Relaxed structures from a DFT study of H at the Σ5 (310)[001] symmetric tilt grain boundary in fcc Cu

They can include metastable forms and reference structures, such as a clean host or a free molecule. Learned potentials proposed many of the starting structures, and made any amorphous part.

A bicrystal and its third vector (Cu160H), relaxed in r2SCAN:
161
Lattice="7.1513 5.6536 0 -7.1513 5.6536 0 0.0001 0 23.1763" pbc="T T T"
Cu 0.898 0.911 -0.001
Cu -4.465 4.729 -0.002
Cu -0.89 4.73 0
Cu 2.685 4.73 0
Cu -2.677 6.568 -0.001
Cu 0.897 6.568 -0.001
Cu 4.474 6.567 -0.001
Cu -0.89 10.382 0
Cu -2.677 3.147 1.143
Cu 0.898 3.146 1.143
Cu -2.679 8.801 1.143
Cu 0.898 8.801 1.143
Cu -0.89 1.419 1.552
Cu -4.466 7.072 1.552
Cu -0.89 7.074 1.552
Cu 2.686 7.073 1.551
Cu -6.254 5.37 2.09
Cu -2.679 5.37 2.089
Cu 0.898 5.371 2.087
Cu 4.475 5.371 2.089
Cu -4.465 3.71 2.689
Cu -0.889 3.709 2.69
Cu 2.685 3.71 2.691
Cu -0.89 9.364 2.689
Cu 0.898 1.967 3.275
Cu -2.679 7.62 3.274
Cu 0.898 7.621 3.274
Cu 4.474 7.621 3.274
Cu -4.467 5.943 3.808
Cu -0.891 5.943 3.806
Cu 2.685 5.944 3.806
Cu 6.262 5.943 3.808
Cu -2.679 4.249 4.367
Cu 4.473 4.249 4.367
Cu 0.897 4.25 4.37
Cu 0.897 9.901 4.368
Cu -0.89 2.549 4.948
Cu 2.684 2.549 4.948
Cu -0.89 8.203 4.945
Cu 2.685 8.203 4.946
Cu 0.897 0.845 5.513
Cu -2.681 6.499 5.509
Cu 0.897 6.502 5.507
Cu 4.474 6.5 5.509
Cu -4.468 4.808 6.061
Cu -0.892 4.811 6.06
Cu 2.686 4.812 6.06
Cu -0.889 10.462 6.061
Cu -2.677 3.11 6.624
Cu 0.897 3.109 6.63
Cu -2.681 8.764 6.624
Cu 0.897 8.762 6.631
Cu -0.889 1.406 7.204
Cu -4.47 7.059 7.204
Cu -0.891 7.065 7.198
Cu 2.683 7.066 7.198
Cu -6.255 5.363 7.77
Cu -2.684 5.367 7.762
Cu 0.896 5.377 7.757
Cu 4.477 5.368 7.762
Cu -4.463 3.689 8.304
Cu -0.896 3.689 8.3
Cu 2.689 3.69 8.3
Cu -0.896 9.343 8.304
Cu 0.897 1.937 8.89
Cu -2.682 7.605 8.874
Cu 0.896 7.603 8.895
Cu 4.475 7.606 8.874
Cu -4.465 5.933 9.486
Cu 6.257 5.933 9.486
Cu -0.91 5.95 9.467
Cu 2.703 5.95 9.467
Cu -2.668 4.243 10.035
Cu 0.896 4.212 9.962
Cu 4.461 4.244 10.035
Cu 0.896 9.891 10.033
Cu -0.905 2.497 10.44
Cu 2.698 2.497 10.44
Cu -0.909 8.173 10.439
Cu 2.7 8.173 10.439
Cu 0.896 0.933 11.586
Cu -4.464 4.754 11.587
Cu -0.879 4.757 11.587
Cu 2.672 4.758 11.587
H 0.897 4.92 11.587
Cu -2.668 6.577 11.588
Cu 4.46 6.577 11.587
Cu 0.895 6.732 11.588
Cu -0.895 10.408 11.587
Cu -0.904 2.496 12.735
Cu 2.697 2.496 12.735
Cu -0.908 8.173 12.736
Cu 2.701 8.172 12.736
Cu -2.668 4.243 13.139
Cu 4.461 4.243 13.14
Cu 0.897 9.89 13.142
Cu 0.897 4.212 13.213
Cu -4.465 5.933 13.689
Cu 6.258 5.933 13.689
Cu -0.91 5.95 13.707
Cu 2.703 5.95 13.708
Cu 0.896 1.937 14.286
Cu -2.682 7.605 14.3
Cu 0.896 7.603 14.28
Cu 4.475 7.606 14.3
Cu -4.463 3.689 14.871
Cu -0.896 3.689 14.875
Cu 2.689 3.689 14.875
Cu -0.895 9.343 14.871
Cu -6.254 5.362 15.405
Cu -2.683 5.367 15.413
Cu 0.897 5.376 15.418
Cu 4.477 5.367 15.413
Cu -0.889 1.405 15.971
Cu -4.469 7.059 15.971
Cu -0.89 7.065 15.977
Cu 2.684 7.065 15.977
Cu 0.897 3.109 16.545
Cu 0.897 8.761 16.544
Cu -2.677 3.11 16.551
Cu -2.68 8.763 16.551
Cu -4.468 4.808 17.113
Cu -0.892 4.811 17.114
Cu 2.686 4.811 17.114
Cu -0.889 10.462 17.113
Cu 0.897 0.845 17.662
Cu -2.68 6.499 17.665
Cu 0.897 6.501 17.668
Cu 4.474 6.499 17.666
Cu -0.889 2.548 18.227
Cu 2.684 2.548 18.227
Cu -0.89 8.203 18.229
Cu 2.685 8.203 18.229
Cu -2.679 4.248 18.808
Cu 4.474 4.249 18.808
Cu 0.898 4.25 18.805
Cu 0.898 9.9 18.807
Cu -4.467 5.943 19.366
Cu -0.891 5.943 19.368
Cu 2.686 5.943 19.369
Cu 6.263 5.943 19.366
Cu 0.898 1.967 19.899
Cu -2.679 7.62 19.901
Cu 0.898 7.62 19.901
Cu 4.474 7.62 19.901
Cu -4.465 3.709 20.486
Cu -0.889 3.709 20.484
Cu 2.685 3.709 20.484
Cu -0.89 9.363 20.485
Cu -6.253 5.37 21.085
Cu -2.679 5.37 21.086
Cu 0.897 5.37 21.087
Cu 4.475 5.37 21.086
Cu -0.889 1.418 21.622
Cu -4.465 7.072 21.623
Cu -0.89 7.074 21.622
Cu 2.686 7.073 21.623
Cu -2.676 3.146 22.032
Cu 0.898 3.145 22.032
Cu -2.679 8.801 22.032
Cu 0.897 8.801 22.031

A bicrystal and its third vector (Cu80H), relaxed in r2SCAN:
81
Lattice="3.5757 5.6536 0.0005 -3.5757 5.6536 0.0006 -0.0003 0.0022 23.2152" pbc="T T T"
Cu -0.893 4.717 0
Cu 2.685 4.716 0.001
Cu -2.681 6.556 0.001
Cu 0.897 6.553 0.001
Cu 0.895 3.136 1.145
Cu 0.896 8.789 1.144
Cu -0.892 7.063 1.554
Cu 2.683 7.063 1.555
Cu -2.681 5.36 2.089
Cu 0.895 5.362 2.093
Cu -0.892 3.701 2.693
Cu -0.892 9.355 2.694
Cu 0.895 1.959 3.279
Cu 0.895 7.614 3.278
Cu -0.894 5.937 3.811
Cu 2.685 5.937 3.811
Cu -2.68 4.244 4.372
Cu 0.895 4.244 4.374
Cu -0.893 2.546 4.951
Cu -0.892 8.2 4.952
Cu -2.68 6.498 5.516
Cu 0.895 6.497 5.511
Cu -0.894 4.809 6.066
Cu 2.685 4.809 6.066
Cu 0.895 3.114 6.633
Cu 0.895 8.761 6.636
Cu -0.891 7.065 7.204
Cu 2.682 7.065 7.203
Cu -2.68 5.369 7.769
Cu 0.895 5.376 7.764
Cu -0.905 3.693 8.313
Cu -0.879 9.346 8.314
Cu 0.896 1.962 8.879
Cu 0.896 7.598 8.902
Cu -0.919 5.949 9.477
Cu 2.711 5.95 9.476
Cu 0.896 4.235 9.973
Cu -2.68 4.239 10.068
Cu -0.882 2.513 10.456
Cu -0.901 8.166 10.458
Cu -0.878 4.779 11.608
Cu 2.67 4.78 11.608
H 0.896 4.93 11.607
Cu -2.678 6.585 11.61
Cu 0.896 6.74 11.616
Cu -0.882 2.517 12.761
Cu -0.904 8.172 12.763
Cu -2.68 4.243 13.149
Cu 0.896 4.24 13.245
Cu -0.92 5.953 13.739
Cu 2.71 5.953 13.74
Cu 0.895 1.966 14.34
Cu 0.895 7.603 14.315
Cu -0.905 3.697 14.904
Cu -0.88 9.351 14.906
Cu -2.68 5.374 15.447
Cu 0.895 5.381 15.453
Cu -0.894 1.416 16.013
Cu -0.891 7.069 16.014
Cu 0.895 3.119 16.585
Cu 0.895 8.765 16.581
Cu -0.895 4.814 17.151
Cu 2.685 4.814 17.151
Cu -2.68 6.504 17.701
Cu 0.895 6.501 17.706
Cu -0.893 2.551 18.265
Cu -0.892 8.205 18.266
Cu -2.68 4.249 18.844
Cu 0.896 4.25 18.844
Cu -0.894 5.942 19.406
Cu 2.685 5.942 19.406
Cu 0.895 1.964 19.938
Cu 0.896 7.619 19.938
Cu -0.892 3.707 20.523
Cu -0.893 9.36 20.524
Cu -2.68 5.365 21.126
Cu 0.896 5.368 21.124
Cu -0.893 1.415 21.661
Cu -0.892 7.069 21.663
Cu 0.895 3.142 22.072
Cu 0.895 8.794 22.072

A bicrystal and its third vector (Cu40H), relaxed in r2SCAN:
41
Lattice="3.5757 0 0 0 5.6536 0.0043 0.0003 0.0176 23.3089" pbc="T T T"
Cu 0.895 0.893 -0.001
Cu 0.895 3.128 1.144
Cu 2.683 1.405 1.553
Cu 0.895 5.356 2.092
Cu 2.683 3.696 2.695
Cu 0.895 1.956 3.282
Cu 2.683 0.279 3.813
Cu 0.895 4.24 4.377
Cu 2.683 2.543 4.957
Cu 0.895 0.841 5.517
Cu 2.683 4.805 6.073
Cu 0.895 3.109 6.643
Cu 2.683 1.412 7.205
Cu 0.895 5.373 7.772
Cu 2.683 3.687 8.331
Cu 0.895 1.953 8.907
Cu 2.683 0.299 9.467
Cu 0.895 4.228 10.021
Cu 2.683 2.509 10.496
Cu 2.683 4.832 11.647
H 0.895 4.96 11.644
Cu 0.896 1.109 11.708
Cu 2.683 2.562 12.822
Cu 0.896 4.275 13.287
Cu 2.683 0.342 13.823
Cu 0.896 1.997 14.402
Cu 2.683 3.735 14.981
Cu 0.896 5.418 15.533
Cu 2.684 1.454 16.099
Cu 0.896 3.153 16.664
Cu 2.684 4.85 17.235
Cu 0.896 0.884 17.789
Cu 2.684 2.586 18.349
Cu 0.896 4.283 18.929
Cu 2.684 0.321 19.494
Cu 0.896 1.997 20.025
Cu 2.684 3.737 20.612
Cu 0.896 5.396 21.213
Cu 2.684 1.446 21.754
Cu 0.896 3.168 22.163
Cu 2.683 4.723 23.31
